Relaxed surfaces of BeSb2 (P41212)

Miller indices refer to the conventional cell with roughly a = 5.6 Å, c = 20.4 Å. A slab's termination, or an adsorbate's site, needn't be the most stable one. Unless it was free, the lattice is the bulk crystal's, which may come from another functional.

A (001) slab (8 Be and 16 Sb atoms), relaxed in r2SCAN:
24
Lattice="5.6775 0 0 0 5.6775 0 0 0 32.4644" pbc="T T F"
Sb 4.705 3.781 6.962
Be 0.642 2.195 7.827
Sb 5.567 0.092 8.751
Sb 2.805 2.67 8.779
Be 3.752 0.879 10.177
Sb 1.989 4.799 10.417
Sb 4.857 1.93 12.108
Be 0.939 3.688 12.343
Sb 2.698 2.699 13.738
Sb 0.212 5.538 13.754
Be 1.972 0.849 15.149
Sb 3.732 4.766 15.385
Sb 0.912 1.946 17.079
Be 4.829 3.705 17.315
Sb 2.979 2.979 18.726
Sb 0.14 5.466 18.71
Be 1.99 4.738 20.121
Sb 3.748 0.821 20.356
Sb 0.879 3.688 22.048
Be 4.798 1.925 22.288
Sb 5.585 0.11 23.713
Sb 3.007 2.872 23.686
Be 3.483 5.036 24.637
Sb 1.897 0.972 25.503

A (112) slab (24 Be and 48 Sb atoms), relaxed in r2SCAN:
72
Lattice="8.0291 0 0 0 21.4358 0 0 0 23.9449" pbc="T T F"
Sb 0.039 14.742 6.759
Sb 7.761 3.976 7.126
Sb 4.178 14.642 7.14
Sb 1.974 5.612 7.523
Sb 4.757 0.002 7.714
Be 6.134 15.819 7.697
Sb 5.984 7.365 7.754
Sb 4.02 3.901 8.001
Sb 3.271 10.853 8.32
Sb 7.294 12.471 8.275
Be 4.847 12.659 8.312
Be 7.037 0.02 8.415
Sb 0.728 1.724 8.498
Be 0.874 10.706 8.471
Sb 1.993 15.71 8.534
Be 1.996 18.074 8.514
Be 3.248 1.712 8.563
Be 6.103 5.059 8.635
Sb 0.035 19.345 9.033
Sb 0.122 8.515 9.149
Sb 3.912 19.252 9.25
Sb 6.057 17.43 9.43
Be 1.995 7.034 9.545
Sb 4.016 8.396 9.488
Sb 3.856 13.098 10.655
Be 1.956 14.649 10.735
Sb 3.872 2.504 10.938
Sb 0.14 13.074 10.901
Sb 6.108 4.305 11.02
Sb 0.086 2.335 11.201
Be 3.311 19.777 11.571
Sb 1.959 5.846 11.715
Be 4.762 9.038 11.712
Sb 7.225 9.287 11.689
Sb 0.823 19.988 11.69
Be 6.013 16.672 11.75
Be 1.998 3.451 12.195
Be 0.747 11.086 12.233
Sb 5.974 14.278 12.23
Sb 4.838 0.136 12.254
Sb 3.21 10.837 12.256
Be 7.326 0.347 12.374
Sb 4.101 17.789 12.744
Sb 2.094 15.819 12.925
Sb 4.154 7.05 13.044
Sb 7.886 17.62 13.007
Be 5.97 5.475 13.21
Sb 7.871 7.026 13.29
Be 6.009 13.089 14.4
Sb 2.043 2.694 14.515
Sb 0.001 11.728 14.456
Sb 7.927 0.872 14.694
Sb 4.137 11.609 14.796
Sb 4.049 0.779 14.912
Be 2.088 15.065 15.31
Be 6.011 2.05 15.431
Sb 6.008 4.414 15.411
Sb 4.742 18.4 15.447
Be 7.263 18.412 15.382
Be 4.888 9.418 15.474
Be 3.023 20.104 15.53
Be 0.832 7.465 15.633
Sb 7.285 9.271 15.625
Sb 3.279 7.653 15.67
Sb 0.005 16.222 15.944
Be 2.119 4.305 16.248
Sb 1.969 12.759 16.191
Sb 0.742 20.122 16.231
Sb 5.989 14.512 16.421
Sb 0.163 5.482 16.805
Sb 3.746 16.148 16.819
Sb 4.053 5.382 17.186

A (104) slab (24 Be and 48 Sb atoms), relaxed in r2SCAN:
72
Lattice="5.6775 0 0 0 30.1788 0 0 0 23.8714" pbc="T T F"
Sb 2.821 7.076 6.938
Sb 2.911 29.745 6.874
Sb 3.013 14.636 7.246
Sb 2.645 22.209 7.219
Sb 2.003 27.091 7.212
Sb 3.638 19.544 7.3
Be 3.454 4.963 7.85
Be 2.249 12.496 7.982
Be 1.221 0.799 8.089
Be 4.484 8.365 8.107
Sb 1.058 16.251 8.315
Sb 4.606 23.783 8.256
Sb 1.921 3.138 8.416
Sb 3.799 10.698 8.496
Be 3.732 26.002 8.601
Be 1.903 18.467 8.692
Sb 0.911 7.44 9.006
Be 4.814 14.888 8.964
Be 0.787 22.366 8.957
Sb 4.819 30.047 9.003
Sb 0.106 12.63 9.057
Sb 0.088 20.039 9.057
Sb 5.488 4.835 9.155
Sb 5.652 27.378 9.177
Sb 2.765 25.507 10.853
Sb 3.001 2.667 11.017
Sb 2.636 17.942 10.993
Sb 2.963 10.179 11.148
Sb 3.695 15.321 11.113
Sb 1.97 22.815 11.078
Be 3.729 0.347 11.155
Be 1.966 7.931 11.177
Be 4.765 4.346 11.426
Be 0.88 27.01 11.42
Sb 0.88 12.059 11.701
Sb 4.825 19.617 11.711
Sb 3.718 6.439 12.171
Sb 1.986 29.06 12.161
Be 1.926 14.152 12.446
Be 3.719 21.667 12.452
Sb 0.124 8.319 12.724
Be 4.805 10.567 12.695
Be 0.891 18.151 12.717
Sb 0.856 3.177 12.759
Sb 4.808 25.862 12.794
Sb 5.475 0.556 12.878
Sb 0.162 15.831 12.855
Sb 5.604 23.17 13.019
Sb 2.65 13.663 14.716
Sb 2.813 21.298 14.695
Sb 2.945 5.868 14.814
Sb 2.927 28.637 14.815
Be 1.975 3.61 14.907
Sb 3.75 11.058 14.866
Sb 1.981 18.63 14.868
Be 3.626 26.311 14.914
Be 4.742 0.031 15.179
Be 0.893 22.675 15.271
Sb 0.96 7.8 15.375
Sb 4.76 15.36 15.455
Sb 3.897 2.247 15.557
Sb 1.767 24.894 15.615
Be 1.645 10.133 15.764
Be 4.059 17.699 15.783
Be 5.088 6.002 15.89
Be 0.615 13.535 16.021
Sb 0.174 3.862 16.626
Sb 0.799 29.133 16.572
Sb 4.842 21.586 16.659
Sb 5.484 26.468 16.652
Sb 5.66 11.422 16.934
Sb 0.073 18.932 16.997

A (111) slab (24 Be and 48 Sb atoms), relaxed in r2SCAN:
72
Lattice="8.0291 0 0 4.0146 20.2766 0 0 0 26.0001" pbc="T T F"
Sb 8.085 16.494 7.218
Sb 4.833 3.919 7.469
Be 6.185 17.85 7.804
Sb 4.267 16.482 7.863
Sb 7.855 1.356 8.271
Be 7.146 3.687 8.347
Be 10.114 20.11 8.326
Sb 4.219 1.296 8.495
Sb 10.008 17.779 8.839
Sb 5.984 19.93 8.929
Sb 7.296 14.369 8.991
Sb 2.073 7.391 9.052
Be 4.829 14.487 9.066
Sb 5.969 9.138 9.323
Sb 3.248 12.688 9.251
Be 8.881 12.576 9.445
Sb 7.918 5.671 9.536
Sb 4.093 5.54 9.736
Be 6.023 6.929 10.469
Sb 8.186 10.473 10.477
Be 7.244 1.876 10.727
Sb 3.969 10.444 10.825
Sb 4.794 2.123 11.095
Be 2.009 8.913 11.055
Be 9.946 16.936 11.125
Sb 3.832 15.419 11.237
Be 5.955 19.165 11.34
Sb 0.759 3.719 11.374
Be 3.223 3.98 11.37
Sb 8.129 15.411 11.478
Sb 8.004 0.056 12.176
Sb 5.948 16.927 12.453
Sb 7.81 20.2 12.526
Sb 7.24 11.785 12.8
Be 4.742 11.561 12.867
Sb 6.02 6.751 12.983
Sb 10.034 18.497 13.017
Be 8.757 13.688 13.133
Sb 3.225 13.463 13.2
Sb 3.795 5.049 13.474
Sb 1.933 8.321 13.547
Sb 8.004 4.916 13.824
Sb 4.115 9.838 14.522
Be 3.223 0.992 14.63
Sb 0.759 1.253 14.626
Be 1.94 6.084 14.661
Sb 7.847 9.829 14.763
Sb 4.794 2.849 14.905
Be 5.932 8.312 14.875
Be 6.024 16.335 14.945
Sb 7.983 14.805 15.175
Be 7.244 3.096 15.274
Sb 4.171 14.775 15.524
Be 10.038 18.319 15.531
Sb 8.107 19.709 16.264
Sb 3.904 19.577 16.464
Be 4.866 12.672 16.555
Sb 7.262 12.56 16.749
Sb 9.984 16.111 16.677
Be 8.844 10.762 16.934
Sb 6.088 17.858 16.948
Sb 3.282 10.879 17.009
Sb 1.969 5.318 17.071
Sb 5.993 7.469 17.162
Sb 4.219 3.676 17.505
Be 7.146 1.285 17.653
Sb 7.855 3.616 17.729
Be 6.099 5.139 17.674
Sb 8.282 8.767 18.137
Be 2.17 7.398 18.196
Sb 4.833 1.053 18.532
Sb 4.071 8.755 18.782
